Relaxed surfaces of PbI2 (P63/mmc)

Miller indices refer to the conventional cell with roughly a = 4.3 Å, c = 14.5 Å. A slab's termination, or an adsorbate's site, needn't be the most stable one. Unless it was free, the lattice is the bulk crystal's, which may come from another functional.

A (0001) slab (4 I and 2 Pb atoms), relaxed in r2SCAN+rVV10:
6
Lattice="4.398 0 0 -2.199 3.8088 0 0 0 25.9835" pbc="T T F"
I 2.199 1.27 7.21
Pb 0 2.539 9.252
I 2.199 1.27 11.294
I 0 2.539 14.689
Pb 2.199 1.27 16.731
I 0 2.539 18.773

A (11-28) slab (32 I and 16 Pb atoms), relaxed in r2SCAN+rVV10:
48
Lattice="7.6176 0 0 0 23.0923 0 0 0 30.3518" pbc="T T F"
I 1.069 22.525 7.338
I 5.084 21.054 8.577
Pb 6.473 0.91 8.799
I 1.295 19.187 10.05
I 6.556 7.456 10.227
Pb 2.513 22.26 10.17
I 1.131 2.038 10.447
I 5.115 17.54 11.384
I 2.554 6.029 11.491
Pb 1.136 9.009 11.638
Pb 6.374 20.537 11.561
I 5.117 0.473 11.695
I 1.324 15.769 12.888
I 6.29 4.258 13.01
Pb 2.567 18.819 13.005
Pb 5.096 7.309 13.065
I 6.479 10.204 13.226
I 1.276 21.777 13.19
I 5.092 14.156 14.254
I 2.524 2.618 14.37
Pb 6.381 17.123 14.361
Pb 1.235 5.585 14.465
I 2.455 8.626 14.534
I 5.108 20.148 14.528
I 6.319 0.908 15.824
I 1.354 12.429 15.818
Pb 2.574 15.471 15.887
Pb 5.045 3.933 15.991
I 1.285 18.438 15.982
I 6.335 6.9 16.098
I 4.947 10.851 17.126
I 2.532 22.371 17.161
Pb 1.242 2.237 17.347
Pb 6.331 13.746 17.287
I 5.137 16.798 17.342
I 2.485 5.287 17.463
Pb 2.673 12.047 18.714
I 6.309 20.582 18.657
Pb 5.053 0.519 18.79
I 1.255 15.026 18.861
I 6.311 3.516 18.968
I 2.678 19.018 19.905
I 4.871 13.6 20.124
Pb 1.295 21.888 20.182
I 2.513 1.868 20.301
Pb 4.954 20.145 21.553
I 6.342 0.002 21.774
I 2.74 21.623 23.014
